Relaxed structures from a DFT study of these cases:
- bis(ethylcyclopentadienyl)ruthenium adsorbed on a full inhibitor layer of acetylacetone (enol) (bound by Hacac + OH* → C5H7O2* + H2O; 2.0 per nm²) on amorphous TiO2 with 4.1 OH per nm²
- the reaction O-H* + Ru(EtCp)2 → O-Ru(EtCp)* + EtCpH (Ru(EtCp)2 = bis(ethylcyclopentadienyl)ruthenium) at a full inhibitor layer of acetylacetone (enol) (bound by Hacac + OH* → C5H7O2* + H2O; 2.0 per nm²) on amorphous TiO2 with 4.1 OH per nm²
- bis(ethylcyclopentadienyl)ruthenium adsorbed on a full inhibitor layer of acetylacetone (enol) (bound by Hacac + OH* → C5H7O2* + H2O; 2.0 per nm²), less one molecule per cell, on amorphous TiO2 with 4.1 OH per nm²
- the reaction O-H* + Ru(EtCp)2 → O-Ru(EtCp)* + EtCpH (Ru(EtCp)2 = bis(ethylcyclopentadienyl)ruthenium) at a full inhibitor layer of acetylacetone (enol) (bound by Hacac + OH* → C5H7O2* + H2O; 2.0 per nm²), less one molecule per cell, on amorphous TiO2 with 4.1 OH per nm²

They can include metastable forms and reference structures, such as a clean host or a free molecule. Learned potentials proposed many of the starting structures, and made any amorphous part.

A slab (C29H42O78RuTi36), relaxed in r2SCAN+rVV10 with the first 47 atoms held:
186
Lattice="13 0 0 -6.5 11.2583 0 0 0 32.5" pbc="T T F"
O 7.145 3.862 6
O -3.152 5.491 6.403
O 4.19 3.112 6.476
O 3.922 0.177 6.751
Ti 8.773 4.061 6.781
O -2.293 8.465 6.923
O 9.6 2.466 7.042
Ti 5.65 3.967 7.07
Ti -2.344 6.75 7.476
Ti 3.905 1.723 7.724
O 5.365 5.664 7.66
Ti -2.189 10.043 7.885
O -0.652 6.258 7.987
Ti 9.406 1.253 8.396
O 8.118 4.448 8.43
O 4.618 8.38 8.356
O 4.009 11.092 8.418
O 5.609 2.754 8.466
O 7.615 0.843 8.588
O 2.293 1.978 8.579
O -0.467 9.516 8.633
O -3.709 9.711 8.83
Ti 5.281 6.845 9.042
O 4.681 0.531 9.054
O -3.212 6.684 9.059
O 7.301 7.459 9.077
O 1.489 4.777 9.332
O 6.505 10.214 9.358
Ti 4.756 9.804 9.48
Ti 6.247 1.338 9.596
Ti 8.244 5.801 9.605
Ti 0.101 5.889 9.558
Ti -5.105 9.102 9.731
O 9.809 2.031 9.945
O 3.756 6.204 9.909
Ti 1.299 1.832 10.098
Ti 0.307 9.35 10.187
O 2.165 9.78 10.227
O -0.526 1.768 10.281
O 6.402 5.481 10.282
O 0.693 7.411 10.531
Ti 2.87 4.807 10.566
O -1.097 5.112 10.661
O 4.293 3.589 10.766
O 5.373 8.192 10.752
O -0.17 11.157 10.923
O 1.778 0.325 10.963
O 6.805 2.55 11.112
Ti 10.978 1.447 11.21
O 8.893 5.062 11.167
O 1.808 3.087 11.329
O -1.379 9.012 11.297
O 4.415 10.74 11.287
Ti 5.821 4.222 11.411
O -4.428 8.85 11.469
Ti -2.451 4.997 11.835
Ti 2.67 10.13 11.965
O 10.699 3.107 12.141
O 1.926 5.505 12.105
O 8.849 0.767 12.172
O 4.639 5.544 12.257
Ti 1.524 7.304 12.291
Ti 5.087 7.457 12.346
O 3.122 8.106 12.259
Ti -2.844 8.645 12.318
O 0.949 9.347 12.426
O -2.443 6.827 12.498
Ti 7.555 1.875 12.732
Ti -0.706 10.431 12.684
Ti 2.117 0.053 12.752
O -2.684 10.629 12.8
O 6.822 6.946 12.938
O 11.831 1.222 13.139
Ti 1.84 3.393 13.188
O 6.25 3.911 13.335
O 5.53 8.984 13.33
O 6.445 0.697 13.549
O 2.144 1.637 13.554
O -2.158 4.835 13.776
O -5.649 10.427 13.756
Ti 5.298 10.767 13.825
Ti -1.482 3.058 13.883
O 3.456 10.307 13.876
O 0.249 3.659 13.981
O 0.595 6.933 13.956
O -3.778 8.245 14.046
Ti 7.293 8.346 13.976
O -1.049 9.156 14.016
O 8.415 2.772 14.138
Ti 4.69 5.006 14.066
H 0.371 5.999 14.097
O 3.201 4.009 14.211
Ti -2.895 6.534 14.393
O 4.364 6.785 14.353
Ti 7.416 4.343 14.95
H 7.639 0.377 15.023
O 8.585 5.682 14.977
Ti -0.219 8.253 15.37
O 1.547 8.987 15.356
O 10.787 2.626 15.465
O 8.391 0.454 15.643
O 5.84 5.098 15.566
O -1.664 7.018 15.553
O 6.672 7.911 15.584
Ti 2.986 9.897 15.711
O 5.067 10.978 15.659
Ti 9.078 2.195 15.975
Ti 5.05 7.106 16.092
H 5.736 10.614 16.262
H 2.19 3.496 16.379
O 4.105 8.584 16.36
H 2.618 1.188 16.502
O 7.874 3.425 16.484
O 3.407 5.888 16.597
O -0.658 9.696 16.635
H -2.744 10.062 16.923
C 2.152 0.346 16.99
O 0.367 7.259 17.116
H 1.219 4.714 17.172
C -3.744 10.335 17.216
C 2.094 4.075 17.302
H 0.093 1.094 17.45
C 3.315 4.933 17.419
H 8.186 7.426 17.379
C 0.817 0.296 17.493
H 6.815 0.713 17.627
O 2.869 10.443 17.671
O 9.668 1.827 17.753
H -2.39 7.792 17.757
C -0.261 9.963 17.83
O 5.619 6.558 17.907
C -4.689 9.476 17.854
H 5.109 0.493 18.032
C -5.893 10.231 18.019
H -1.172 3.207 18.14
H 1.97 3.388 18.139
C 6.119 0.132 18.237
C -4.492 8.041 18.227
C 0.485 7.673 18.302
C 4.302 4.66 18.388
H 6.198 9.851 18.463
C 10.568 1.585 18.631
C 5.404 5.482 18.578
C -3.064 7.678 18.606
C 0.239 9.002 18.693
C 3.584 10.43 18.712
H 4.035 8.353 18.759
H -3.006 6.633 18.923
C -1.587 2.749 19.043
H 4.176 3.8 19.029
H 7.82 7.797 19.04
H 7.365 4.904 19.079
H 1.962 6.388 19.145
C 10.736 0.328 19.19
H 0.317 5.772 19.24
Ru -4.34 11.221 19.153
H 6.364 0.281 19.288
C 0.924 6.675 19.334
H -2.696 8.31 19.418
H 10.785 3.505 19.521
C 3.734 9.139 19.454
C 6.439 5.153 19.606
H -0.781 2.452 19.712
H 0.446 9.289 19.714
H 2.752 8.858 19.842
H 4.384 1.726 19.911
H 11.448 0.22 19.997
H 6.146 4.312 20.232
H 6.642 6.029 20.226
C 3.576 1.149 20.332
H 0.842 7.067 20.346
H 4.438 9.211 20.281
H 1.883 2.613 20.405
C 2.252 1.614 20.587
H 6.754 8.923 20.706
H -1.985 10.4 20.671
C -2.853 11.039 20.738
C 1.509 0.532 21.151
C -4.131 10.646 21.25
H -3.852 8.551 21.392
H 0.478 0.576 21.469
C 7.062 8.943 21.753
C -4.467 9.322 21.863
H 6.878 7.959 22.188
H 6.424 9.658 22.278
H -4.177 9.34 22.921

A slab (C29H42O78RuTi36), relaxed in r2SCAN+rVV10 with the first 47 atoms held:
186
Lattice="13 0 0 -6.5 11.2583 0 0 0 32.5" pbc="T T F"
O 7.145 3.862 6
O -3.152 5.491 6.403
O 4.19 3.112 6.476
O 3.922 0.177 6.751
Ti 8.773 4.061 6.781
O -2.293 8.465 6.923
O 9.6 2.466 7.042
Ti 5.65 3.967 7.07
Ti -2.344 6.75 7.476
Ti 3.905 1.723 7.724
O 5.365 5.664 7.66
Ti -2.189 10.043 7.885
O -0.652 6.258 7.987
Ti 9.406 1.253 8.396
O 8.118 4.448 8.43
O 4.618 8.38 8.356
O 4.009 11.092 8.418
O 5.609 2.754 8.466
O 7.615 0.843 8.588
O 2.293 1.978 8.579
O -0.467 9.516 8.633
O -3.709 9.711 8.83
Ti 5.281 6.845 9.042
O 4.681 0.531 9.054
O -3.212 6.684 9.059
O 7.301 7.459 9.077
O 1.489 4.777 9.332
O 6.505 10.214 9.358
Ti 4.756 9.804 9.48
Ti 6.247 1.338 9.596
Ti 8.244 5.801 9.605
Ti 0.101 5.889 9.558
Ti -5.105 9.102 9.731
O 9.809 2.031 9.945
O 3.756 6.204 9.909
Ti 1.299 1.832 10.098
Ti 0.307 9.35 10.187
O 2.165 9.78 10.227
O -0.526 1.768 10.281
O 6.402 5.481 10.282
O 0.693 7.411 10.531
Ti 2.87 4.807 10.566
O -1.097 5.112 10.661
O 4.293 3.589 10.766
O 5.373 8.192 10.752
O -0.17 11.157 10.923
O 1.778 0.325 10.963
O 6.813 2.549 11.11
Ti 10.976 1.439 11.206
O 8.907 5.064 11.169
O 1.807 3.085 11.333
O -1.371 9.005 11.297
O 4.409 10.74 11.276
Ti 5.821 4.22 11.407
O -4.41 8.84 11.46
Ti -2.444 4.998 11.845
Ti 2.679 10.119 11.968
O 10.717 3.102 12.143
O 1.917 5.515 12.1
O 8.859 0.766 12.183
O 4.637 5.553 12.241
Ti 1.519 7.304 12.295
O 3.118 8.111 12.253
Ti -2.833 8.64 12.321
Ti 5.087 7.47 12.356
O 0.951 9.354 12.431
O -2.418 6.818 12.52
Ti 2.123 0.042 12.746
Ti 7.561 1.874 12.728
Ti -0.699 10.433 12.685
O -2.678 10.627 12.789
O 6.819 6.943 12.938
O 11.837 1.2 13.15
Ti 1.823 3.367 13.193
O 6.239 3.91 13.321
O 5.53 8.983 13.361
O 6.447 0.702 13.549
O 2.133 1.62 13.565
O -2.191 4.812 13.81
O -5.628 10.408 13.751
Ti -1.505 3.058 13.891
O 3.468 10.295 13.896
Ti 5.324 10.78 13.873
O 0.223 3.64 13.98
Ti 4.666 5.015 14.044
O 0.596 6.961 13.97
O -3.778 8.244 14.043
Ti 7.289 8.332 13.991
O -1.061 9.161 14.015
O 8.423 2.789 14.13
H 0.425 6.023 14.149
O 3.185 4.006 14.183
O 4.345 6.791 14.331
Ti -2.9 6.543 14.409
Ti 7.397 4.368 14.917
H 7.594 0.391 15.043
O 8.574 5.702 14.98
Ti -0.251 8.271 15.392
O 1.51 9.038 15.399
O 10.786 2.5 15.473
O 5.824 5.117 15.531
O -1.684 7.033 15.582
O 6.673 7.88 15.594
O 8.352 0.477 15.657
Ti 2.979 9.909 15.711
O 5.138 11.084 15.69
H 11.577 0.779 15.896
Ti 9.023 2.211 15.973
Ti 5.035 7.098 16.082
H -5.282 10.999 16.168
O 4.087 8.587 16.318
H 2.314 3.207 16.416
O 7.808 3.447 16.451
O 3.379 5.856 16.536
O -0.691 9.707 16.678
H 3.781 0.205 16.789
H 1.258 4.57 16.799
C 1.578 0.129 17.108
O 0.393 7.246 17.078
C 2.098 3.978 17.162
C 3.308 4.845 17.293
H 8.292 7.613 17.344
C 2.941 0.381 17.443
H 5.662 0.745 17.644
O 3.017 10.582 17.639
O 9.556 1.938 17.782
C -0.151 9.975 17.812
O 5.572 6.48 17.866
H 1.855 3.464 18.089
C 0.776 0.462 18.241
H 7.328 0.54 18.202
C 4.327 4.509 18.211
C 0.682 7.691 18.224
C 6.312 0.141 18.271
H 12.702 0.371 18.304
C -4.453 7.989 18.324
H -2.23 8.173 18.254
C 5.413 5.335 18.443
C 0.478 9.026 18.608
H 4.084 8.509 18.672
C 2.98 0.871 18.788
H 4.237 3.587 18.769
H 7.385 4.711 18.771
C -3.148 8.295 18.81
Ru -4.346 10.123 18.801
C 3.564 10.577 18.772
C 10.065 1.777 18.945
H 2.335 6.565 18.935
H -1.958 3.654 19.062
H 0.782 5.764 19.127
C 1.287 6.727 19.201
H 5.999 0.208 19.315
C 1.638 0.914 19.295
H 3.861 1.158 19.343
H 6.546 8.168 19.282
C 6.504 4.936 19.382
C 7.612 8.299 19.358
C 3.941 9.283 19.422
C 10.301 0.522 19.48
H 0.818 9.337 19.587
C 10.398 3.031 19.687
H 0.366 3.294 19.95
H 9.481 3.602 19.855
H 6.239 4.054 19.964
H 6.771 5.766 20.038
H 4.838 9.402 20.03
H 3.128 8.975 20.087
H 1.239 7.095 20.225
C -3.265 8.797 20.15
H 10.748 0.459 20.462
H 2.042 3.427 20.48
C -4.658 8.787 20.485
H -1.367 9.67 20.53
C 1.22 1.418 20.64
H 10.885 2.833 20.639
C 1.085 2.942 20.692
H 0.266 0.954 20.91
H -1.177 7.205 20.959
C -2.147 9.139 21.08
H 1.946 1.091 21.39
H -5.074 9.103 21.432
H 0.75 3.278 21.676
C -1.548 7.888 21.726
H -2.514 9.821 21.852
H -2.301 7.352 22.309
H -0.718 8.139 22.391

A slab (C15H24O78Ti36), relaxed in r2SCAN+rVV10 with the first 47 atoms held:
153
Lattice="13 0 0 -6.5 11.2583 0 0 0 27.5" pbc="T T F"
O 7.145 3.862 6
O -3.152 5.491 6.403
O 4.19 3.112 6.476
O 3.922 0.177 6.751
Ti 8.773 4.061 6.781
O -2.293 8.465 6.923
O 9.6 2.466 7.042
Ti 5.65 3.967 7.069
Ti -2.344 6.75 7.476
Ti 3.905 1.723 7.724
O 5.365 5.664 7.66
Ti -2.189 10.043 7.885
O -0.652 6.258 7.987
Ti 9.406 1.253 8.396
O 8.118 4.448 8.43
O 4.618 8.38 8.356
O 4.009 11.092 8.418
O 5.609 2.754 8.466
O 7.615 0.843 8.588
O 2.293 1.978 8.579
O -0.467 9.516 8.633
O -3.709 9.711 8.83
Ti 5.281 6.845 9.042
O 4.681 0.531 9.054
O -3.212 6.684 9.059
O 7.301 7.459 9.077
O 1.489 4.777 9.332
O 6.505 10.214 9.357
Ti 4.756 9.804 9.48
Ti 6.247 1.338 9.596
Ti 8.244 5.801 9.605
Ti 0.101 5.889 9.558
Ti -5.105 9.102 9.731
O 9.809 2.031 9.945
O 3.756 6.204 9.909
Ti 1.299 1.832 10.098
Ti 0.307 9.35 10.187
O 2.165 9.78 10.227
O -0.526 1.768 10.281
O 6.402 5.481 10.282
O 0.693 7.411 10.531
Ti 2.87 4.807 10.566
O -1.097 5.112 10.661
O 4.293 3.589 10.766
O 5.373 8.192 10.752
O -0.17 11.157 10.923
O 1.778 0.325 10.963
O 6.792 2.551 11.124
Ti 10.98 1.432 11.203
O 8.887 5.036 11.157
O 1.805 3.087 11.337
O -1.385 8.999 11.255
O 4.392 10.738 11.261
Ti 5.812 4.236 11.424
O -4.411 8.844 11.46
Ti -2.457 4.973 11.824
Ti 2.687 10.111 11.962
O 10.696 3.081 12.142
O 1.931 5.517 12.096
O 8.839 0.747 12.182
O 4.64 5.568 12.268
Ti 1.509 7.301 12.294
O 3.113 8.122 12.287
Ti -2.82 8.628 12.311
Ti 5.087 7.49 12.362
O 0.939 9.347 12.417
O -2.47 6.8 12.478
Ti 2.143 0.065 12.745
Ti 7.539 1.846 12.725
Ti -0.708 10.422 12.663
O -2.666 10.638 12.769
O 6.813 6.976 12.934
O 11.846 1.198 13.146
Ti 1.847 3.389 13.204
O 5.53 9.032 13.339
O 6.226 3.925 13.356
O 6.424 0.67 13.555
O 2.173 1.646 13.567
O -5.589 10.416 13.741
O -2.174 4.813 13.767
Ti -1.484 3.039 13.876
O 0.524 6.875 13.911
O -1.124 9.063 13.917
O 3.476 10.36 13.95
Ti 5.345 10.793 13.933
O 0.245 3.654 13.977
H 0.31 5.934 14.028
O -3.779 8.224 14.036
Ti 7.31 8.375 13.964
Ti 4.685 5.034 14.084
O 8.363 2.733 14.151
O 3.185 4.057 14.233
Ti -2.939 6.502 14.37
O 4.374 6.818 14.372
O 8.543 5.654 14.938
H 7.527 0.386 15.008
Ti 7.382 4.316 14.977
O 1.452 8.932 15.239
Ti -0.328 8.194 15.314
O 10.751 2.576 15.429
O 5.831 5.107 15.593
O -1.717 6.954 15.561
O 6.697 7.976 15.589
O 8.266 0.424 15.652
Ti 2.814 9.882 15.671
O 5.37 11.055 15.743
Ti 9.045 2.144 15.961
Ti 5.063 7.203 16.091
O 4.131 8.708 16.289
H 5.606 10.281 16.278
O 7.907 3.404 16.514
O -0.868 9.639 16.527
H 2.476 3.384 16.673
O 3.468 5.997 16.698
H 1.379 4.686 17.11
O 0.34 7.297 17.07
C 2.254 4.128 17.445
C 3.431 5.051 17.538
H -0.761 2.458 17.627
O 9.727 1.592 17.667
O 2.597 10.252 17.662
H 4.4 0.235 17.798
C -0.764 9.838 17.789
H 6.107 0.652 17.859
O 5.724 6.721 17.899
C -1.143 11.211 18.241
C 0.194 7.633 18.277
C 10.722 1.229 18.387
H 2.055 3.61 18.383
C 4.438 4.835 18.495
C -1.214 2.254 18.603
C 5.534 5.681 18.625
C 3.42 10.174 18.624
H 3.494 8.061 18.725
C -0.323 8.875 18.686
H -1.66 3.189 18.946
C 4.299 11.22 18.954
H 7.481 5.054 19.107
H 4.351 3.991 19.165
H 0.041 5.711 19.161
H 1.668 6.373 19.166
H 5.313 0.035 19.325
H -0.45 1.918 19.3
C 0.616 6.628 19.31
C 3.426 8.905 19.414
C 6.597 5.412 19.642
H -0.34 9.107 19.742
H 5.081 11.03 19.675
H 2.467 8.826 19.933
H 6.874 6.339 20.144
H 4.235 8.864 20.142
H 0.464 6.989 20.325
H 6.296 4.661 20.37

A slab (C29H42O78RuTi36), relaxed in r2SCAN+rVV10 with the first 47 atoms held:
186
Lattice="13 0 0 -6.5 11.2583 0 0 0 32.5" pbc="T T F"
O 7.145 3.862 6
O -3.152 5.491 6.403
O 4.19 3.112 6.476
O 3.922 0.177 6.751
Ti 8.773 4.061 6.781
O -2.293 8.465 6.923
O 9.6 2.466 7.042
Ti 5.65 3.967 7.07
Ti -2.344 6.75 7.476
Ti 3.905 1.723 7.724
O 5.365 5.664 7.66
Ti -2.189 10.043 7.885
O -0.652 6.258 7.987
Ti 9.406 1.253 8.396
O 8.118 4.448 8.43
O 4.618 8.38 8.356
O 4.009 11.092 8.418
O 5.609 2.754 8.466
O 7.615 0.843 8.588
O 2.293 1.978 8.579
O -0.467 9.516 8.633
O -3.709 9.711 8.83
Ti 5.281 6.845 9.042
O 4.681 0.531 9.054
O -3.212 6.684 9.059
O 7.301 7.459 9.077
O 1.489 4.777 9.332
O 6.505 10.214 9.358
Ti 4.756 9.804 9.48
Ti 6.247 1.338 9.596
Ti 8.244 5.801 9.605
Ti 0.101 5.889 9.558
Ti -5.105 9.102 9.731
O 9.809 2.031 9.945
O 3.756 6.204 9.909
Ti 1.299 1.832 10.098
Ti 0.307 9.35 10.187
O 2.165 9.78 10.227
O -0.526 1.768 10.281
O 6.402 5.481 10.282
O 0.693 7.411 10.531
Ti 2.87 4.807 10.566
O -1.097 5.112 10.661
O 4.293 3.589 10.766
O 5.373 8.192 10.752
O -0.17 11.157 10.923
O 1.778 0.325 10.963
O 6.783 2.571 11.134
Ti 10.997 1.422 11.224
O 8.916 5.035 11.154
O 4.376 10.738 11.239
O -1.327 8.96 11.325
O 1.793 3.083 11.352
O -4.419 8.696 11.407
Ti 5.787 4.28 11.461
Ti -2.441 4.929 11.847
Ti 2.699 10.087 11.9
O 1.933 5.531 12.096
O 10.689 3.034 12.189
O 8.858 0.664 12.286
O 4.614 5.635 12.305
Ti 1.509 7.308 12.265
O 3.123 8.181 12.346
Ti -2.864 8.555 12.264
Ti 5.077 7.597 12.405
O 0.952 9.332 12.411
O -2.424 6.759 12.483
Ti 2.245 0.13 12.714
Ti 7.519 1.8 12.695
Ti -0.696 10.37 12.709
O -2.641 10.531 12.767
O 6.789 6.969 12.897
O 11.935 1.21 13.209
Ti 1.839 3.405 13.232
O 6.18 3.986 13.384
O 5.547 9.088 13.401
O 6.339 0.711 13.506
O -5.448 10.352 13.522
O 2.253 1.682 13.613
O 0.357 6.875 13.731
O -2.172 4.766 13.8
Ti -1.483 2.946 13.935
Ti 7.34 8.361 13.877
O 0.238 3.626 14.018
H 0.288 5.932 13.96
O -3.723 8.212 13.984
O 8.293 2.706 14.131
Ti 4.653 5.11 14.12
O -0.901 9.281 14.216
O 3.139 4.146 14.265
Ti 5.665 10.889 14.267
Ti -2.909 6.465 14.374
O 4.323 6.856 14.542
O 3.814 10.607 14.616
O 8.539 5.665 14.942
H 7.381 0.256 15.048
Ti 7.351 4.346 14.977
O 1.622 8.758 15.22
Ti -0.148 8.072 15.332
H -4.216 10.754 15.279
H 4.809 1.493 15.382
O 10.669 2.459 15.479
O 6.752 7.955 15.494
O 5.831 5.161 15.64
O -1.747 7.019 15.557
O 8.096 0.334 15.708
O 6.436 11.183 15.774
Ti 8.918 2.06 15.882
Ti 2.841 9.797 15.913
H -2.609 10.318 15.884
H 2.576 2.285 15.992
Ti 5.187 7.239 16.189
C -3.639 10.578 16.18
H 5.006 2.98 16.329
O 0.617 6.374 16.32
C 4.669 1.944 16.367
O 7.859 3.392 16.475
O 4.231 8.711 16.524
H -4.606 8.555 16.733
C 3.198 1.884 16.793
H 0.734 3.942 16.981
C 2.789 0.494 17.131
H 5.31 1.41 17.075
H -1 4.211 17.084
O -0.407 8.792 17.135
C -4.27 9.527 17.058
H 4.505 11.159 17.206
C 0.104 5.954 17.387
O 3.96 6.162 17.44
C -0.037 4.474 17.54
O 9.293 1.53 17.725
H 3.047 2.513 17.676
O 6.449 7.053 17.833
O 2.341 10.048 17.839
Ru -5.763 11.055 17.833
H -0.98 2.175 18.05
C 5.099 11.244 18.09
C -0.544 8.174 18.252
H 2.422 4.327 18.393
C -0.385 6.805 18.408
C -4.065 9.863 18.403
C 12.2 1.215 18.503
C 4.129 5.578 18.55
C -3.707 11.253 18.45
H -0.057 4.163 18.584
H 5.258 9.142 18.798
C 8.902 1.498 18.936
C 6.441 6.3 18.851
C 5.53 10.179 18.909
H 7.935 3.366 19.013
H 8.555 6.151 19.02
C 2.913 4.936 19.148
C 2.286 10.278 19.073
C 5.341 5.54 19.25
H -4.192 9.205 19.25
H 3.012 0.569 19.341
H -1.958 9.359 19.286
H 2.205 5.721 19.431
H -0.642 6.367 19.364
C -0.924 9.039 19.412
H -0.318 9.947 19.403
H 9.612 3.414 19.518
H 1.805 8.241 19.508
C 8.713 0.31 19.638
C 0.063 0.912 19.592
C 8.693 2.827 19.59
H 1.358 2.587 19.73
C 7.697 6.312 19.677
C 6.467 10.752 19.829
H 3.152 4.334 20.024
C 2.311 9.082 19.983
H 7.814 7.303 20.125
H 3.358 8.796 20.121
H 5.399 4.966 20.164
C 0.833 1.903 20.401
H -0.817 8.523 20.365
H 7.685 5.566 20.469
H 8.386 2.739 20.631
H 7.01 10.221 20.598
H 8.524 0.38 20.701
H -0.84 3.237 20.766
H 1.598 1.385 20.987
H 1.881 9.291 20.962
C -0.081 2.698 21.336
H 0.492 3.426 21.914
H -0.599 2.037 22.033

A slab (C22H32O78RuTi36), relaxed in r2SCAN+rVV10 with the first 47 atoms held:
169
Lattice="13 0 0 -6.5 11.2583 0 0 0 32.5" pbc="T T F"
O 7.145 3.862 6
O -3.152 5.491 6.403
O 4.19 3.112 6.476
O 3.922 0.177 6.751
Ti 8.773 4.061 6.781
O -2.293 8.465 6.923
O 9.6 2.466 7.042
Ti 5.65 3.967 7.07
Ti -2.344 6.75 7.476
Ti 3.905 1.723 7.724
O 5.365 5.664 7.66
Ti -2.189 10.043 7.885
O -0.652 6.258 7.987
Ti 9.406 1.253 8.396
O 8.118 4.448 8.43
O 4.618 8.38 8.356
O 4.009 11.092 8.418
O 5.609 2.754 8.466
O 7.615 0.843 8.588
O 2.293 1.978 8.579
O -0.467 9.516 8.633
O -3.709 9.711 8.83
Ti 5.281 6.845 9.042
O 4.681 0.531 9.054
O -3.212 6.684 9.059
O 7.301 7.459 9.077
O 1.489 4.777 9.332
O 6.505 10.214 9.358
Ti 4.756 9.804 9.48
Ti 6.247 1.338 9.596
Ti 8.244 5.801 9.605
Ti 0.101 5.889 9.558
Ti -5.105 9.102 9.731
O 9.809 2.031 9.945
O 3.756 6.204 9.909
Ti 1.299 1.832 10.098
Ti 0.307 9.35 10.187
O 2.165 9.78 10.227
O -0.526 1.768 10.281
O 6.402 5.481 10.282
O 0.693 7.411 10.531
Ti 2.87 4.807 10.566
O -1.097 5.112 10.661
O 4.293 3.589 10.766
O 5.373 8.192 10.752
O -0.17 11.157 10.923
O 1.778 0.325 10.963
O 6.8 2.572 11.111
Ti 10.978 1.455 11.217
O 8.896 5.067 11.166
O 1.811 3.083 11.334
O 4.409 10.749 11.278
Ti 5.818 4.232 11.431
O -1.335 8.99 11.378
O -4.479 8.803 11.465
Ti -2.448 4.992 11.839
Ti 2.666 10.177 11.974
O 10.685 3.117 12.146
O 1.941 5.488 12.116
O 8.844 0.788 12.175
Ti 1.537 7.304 12.249
O 4.649 5.548 12.331
Ti 5.073 7.468 12.331
O 3.146 8.063 12.262
Ti -2.887 8.614 12.275
O 0.968 9.329 12.431
O -2.442 6.82 12.494
Ti 2.173 0.084 12.737
Ti 7.542 1.912 12.744
Ti -0.674 10.396 12.744
O -2.658 10.544 12.843
O 6.83 6.942 12.938
O 11.781 1.25 13.155
Ti 1.859 3.421 13.201
O 5.523 8.958 13.315
O 6.289 3.895 13.36
O 6.426 0.743 13.517
O 2.22 1.667 13.547
O -5.63 10.448 13.619
O -2.166 4.83 13.793
O 0.478 6.953 13.823
O 3.413 10.212 13.829
Ti 5.276 10.763 13.824
Ti -1.491 3.046 13.896
Ti 7.32 8.394 13.861
O 0.247 3.627 13.966
O -3.744 8.27 14.006
Ti 4.715 4.993 14.134
H 0.457 6.024 14.106
O 8.438 2.735 14.192
O 3.184 4.064 14.276
O -0.79 9.371 14.304
Ti -2.899 6.533 14.391
O 4.392 6.73 14.592
H 7.763 0.305 14.96
Ti 7.472 4.298 15.002
O 8.571 5.69 14.989
Ti -0.073 8.127 15.41
O 10.816 2.619 15.525
O -1.709 7.082 15.534
O 6.735 8.098 15.538
O 1.702 8.828 15.493
O 8.496 0.379 15.597
O 5.879 5.025 15.644
O 5.085 10.868 15.558
H 2.216 0.423 15.67
Ti 3.124 9.825 15.706
H -3.48 10.14 15.931
Ti 9.137 2.127 16.014
Ti 5.292 7.025 16.231
H 4.561 0.782 16.347
O 0.642 6.345 16.335
C -3.852 11.036 16.439
O 7.977 3.405 16.54
O 4.373 8.592 16.49
Ru 6.22 9.71 16.906
H -0.707 3.948 17.029
H 1.054 3.964 16.96
C 3.815 0.516 17.098
O -0.43 8.69 17.254
H 0.221 1.18 17.395
C 0.137 5.844 17.373
C -4.934 10.653 17.396
C 0.194 4.353 17.506
H 3.474 1.436 17.58
O 4.13 6.088 17.559
O 2.844 10.343 17.6
O 6.729 6.641 17.662
C 0.468 0.216 17.821
O 9.605 1.66 17.836
H -4.447 8.534 17.944
H -2.192 11.156 17.851
C -5.072 9.401 18.105
C -0.708 7.979 18.29
C -0.503 6.611 18.378
H 0.203 4.02 18.544
H 2.845 3.96 18.571
C 4.34 5.454 18.646
H 8.804 5.604 18.821
C 6.72 6.001 18.751
C 2.651 10.277 18.832
C 6.161 10.764 18.759
H 1.9 8.289 18.862
C 6.761 9.462 18.93
C 9.219 1.463 19.043
C 3.147 4.77 19.237
H -2.258 9.151 19.151
H 5.272 11.137 19.246
C 5.579 5.382 19.28
H 2.312 5.472 19.285
H -0.824 6.106 19.28
H 8.153 3.238 19.359
H 3.56 8.461 19.377
C -1.285 8.745 19.441
C 8.026 5.974 19.493
C 2.567 8.918 19.454
C 9.039 0.201 19.597
H 6.387 8.672 19.567
H -0.642 9.599 19.664
C 8.97 2.698 19.845
H 9.846 3.349 19.802
H 8.298 6.994 19.77
H 3.352 4.362 20.225
H 5.657 4.84 20.211
H -1.403 8.127 20.329
H 7.985 5.362 20.392
H 2.254 8.944 20.497
H 8.795 0.13 20.648
H 8.71 2.484 20.879
